Relaxed structures: amorphous Si71Ge29 oxide

A learned potential made each cell by melting and quenching, and DFT then relaxed it at 0 K.

A cell of the glass, with its volume free (Ge10O68Si24), relaxed in r2SCAN+rVV10:
102
Lattice="11.7296 0 0 0 11.7296 0 0 0 11.7296" pbc="T T T"
Si 7.014 5.995 0.094
O 10.106 0.731 0.195
O 1.459 5.053 0.288
O 2.749 7.361 0.254
Si 2.915 5.776 0.367
O 8.509 6.443 0.509
Ge 1.044 3.424 0.787
O 10.927 7.4 0.798
O 5.365 3.131 0.942
O 5.609 0.258 1.037
Si 2.709 8.797 0.956
O 10.651 10.007 0.969
O 1.141 0.063 1.085
O 2.512 2.462 1.174
Ge 11.128 11.643 1.335
O 6.191 5.779 1.463
Si 11.377 8.716 1.629
O 1.237 8.946 1.583
O 3.496 5.266 1.78
O 11.429 3.482 1.903
Ge 5.063 4.535 1.964
Ge 2.298 0.935 2.065
O 3.789 8.938 2.143
Ge 6.481 0.046 2.515
O 8.261 0.024 2.527
O 3.459 11.535 2.741
O 9.035 2.617 2.869
O 10.934 0.491 2.965
Si 10.409 3.444 3.166
O 10.976 8.78 3.195
Si 4.159 10.125 3.169
O 5.771 10.37 3.231
Si 8.253 1.365 3.52
O 6.597 1.536 3.487
O 1.63 1.626 3.501
O 5.058 4.294 3.693
O 9.979 4.904 3.652
O 8.936 7.245 3.701
Si 0.161 1.276 4.039
O 7.358 5.166 4.135
O 5.262 6.918 4.092
Si 9.894 8.409 4.311
O 11.16 2.675 4.382
Si 8.817 5.774 4.354
Si 5.823 5.447 4.557
O 3.862 9.502 4.653
O 8.84 9.543 4.826
O 8.699 1.041 5.033
Ge 4.876 8.202 5.231
O 0.386 0.306 5.277
O 10.696 7.821 5.619
O 6.435 8.665 5.84
O 9.004 5.892 5.965
Si 7.854 9.355 6.135
O 5.641 5.363 6.174
Si 8.528 0.378 6.504
O 4.028 7.425 6.555
O 7.471 10.879 6.62
Si 9.738 7.118 6.748
Ge 11.401 0.413 6.826
O 9.891 11.302 6.873
O 8.669 8.309 7.131
O 10.91 2.086 7.169
Si 4.831 6.221 7.302
O 8.326 1.644 7.527
O 0.769 11.156 7.724
O 3.801 5.217 8.047
O 10.52 6.415 7.973
Si 9.633 2.403 8.158
O 5.799 6.879 8.426
O 9.438 3.993 8.461
O 1.299 1.629 8.875
O 0.196 4.253 8.932
Si 10.536 5.115 8.963
Si 1.292 0.016 9.13
O 7.076 9.085 9.239
O 2.707 11.018 9.381
O 10.032 1.7 9.556
Si 1.027 3.039 9.636
O 5.233 3.225 9.649
Ge 3.942 4.381 9.554
Si 5.908 8.003 9.589
O 4.512 8.862 9.699
O 9.344 10.943 9.706
O 2.516 3.53 9.898
Si 3.866 10.27 10.236
O 0.12 11.501 10.231
Ge 8.324 9.681 10.307
O 5.077 11.348 10.344
Si 10.317 0.339 10.361
O 10.295 5.79 10.43
O 9.359 8.321 10.62
O 6.94 1.519 10.904
O 4.023 5.443 10.94
O 6.344 7.199 10.94
O 7.176 4.566 11.029
O 0.356 2.715 11.083
Ge 6.203 3.107 11.109
Si 6.293 0.066 11.312
Si 9.795 6.981 11.43
O 7.385 10.595 11.497
O 3.112 9.942 11.627

A cell of the glass, with its volume free (Ge10O68Si24), relaxed in r2SCAN+rVV10:
102
Lattice="11.6578 0 0 0 11.6578 0 0 0 11.6578" pbc="T T T"
Si 6.384 5.157 0.126
O 2.879 6.308 0.15
Si 9.053 5.041 0.341
O 8.065 1.088 0.373
O 10.624 5.46 0.426
O 9.021 3.466 0.642
O 0.119 10.706 0.593
Ge 4.204 3.27 0.734
Si 9.387 1.921 0.832
O 5.116 4.763 1.027
O 7.667 5.471 1.116
O 5.12 1.868 1.22
Si 4.016 9.455 1.4
O 2.762 3.703 1.61
Ge 2.507 5.459 1.648
O 4.792 10.859 1.691
O 2.479 9.494 1.924
Ge 0.864 10.138 2.076
O 4.803 8.266 2.173
Si 4.646 0.712 2.252
O 1.008 6.044 2.315
O 3.066 0.997 2.44
O 9.765 1.562 2.352
O 3.531 6.005 2.937
O 11.471 8.996 2.851
O 10.784 4.322 2.968
O 0.922 11.411 3.251
Si 4.502 7.203 3.351
O 1.023 2.315 3.515
Si 0.048 5.582 3.523
Si 1.912 0.982 3.56
O 5.509 0.951 3.6
O 6.234 3.571 3.819
Si 9.469 1.412 3.942
O 5.861 6.465 3.864
Si 11.552 3.319 4.053
O 11.021 6.864 4.2
O 7.929 1.639 4.319
Si 6.38 2.043 4.42
Si 11.467 8.414 4.369
O 9.967 11.601 4.362
O 3.848 7.996 4.59
O 0.678 4.605 4.725
O 10.389 2.471 4.783
Ge 5.953 4.998 4.782
O 2.683 0.797 4.965
O 1.296 8.568 5.013
O 10.399 9.092 5.376
Si 2.715 8.235 5.696
Ge 9.75 10.649 5.787
O 4.592 4.633 5.879
O 5.859 2.077 5.96
O 7.184 5.358 6.002
O 8.008 10.658 5.988
O 7.109 8.202 6.211
Si 2.701 1.062 6.555
O 3.281 9.452 6.587
O 2.493 6.947 6.675
Ge 4.758 3.146 6.823
O 3.113 2.592 6.889
Ge 6.784 6.707 7.034
Si 7.267 9.62 6.986
O 1.222 0.726 7.057
O 10.521 11.248 7.237
O 3.852 0.197 7.283
O 5.798 10.117 7.46
O 5.144 6.914 7.633
Si 4.196 10.317 7.597
Si 0.013 0.39 8.049
Ge 3.52 6.5 7.998
O 8.336 9.427 8.189
O 5.476 3.4 8.385
O 7.718 6.614 8.466
O 11.121 1.77 8.657
O 3.006 5.07 8.867
O 3.693 9.972 9.09
O 0.613 11.23 9.311
O 3.098 7.454 9.487
O 8.716 1.897 9.603
Si 8.649 9.625 9.763
Si 10.265 2.329 9.888
Si 5.599 2.902 9.921
O 10.562 3.916 9.936
O 0.442 6.271 9.921
O 6.212 1.393 10.026
Si 7.645 6.825 10.056
O 10.227 9.596 10.134
O 7.926 11.012 10.149
Si 3.081 8.954 10.175
Ge 2.133 5.74 10.295
Si 7.706 0.922 10.447
O 7.981 8.345 10.497
O 8.731 5.735 10.55
O 1.521 9.076 10.58
Ge 0.154 10.152 10.587
O 4.133 3.018 10.65
O 6.599 3.871 10.773
Si 11.474 4.986 10.757
O 6.224 6.438 10.781
O 1.277 4.319 11.101
O 10.573 1.656 11.371
O 4.013 9.131 11.475
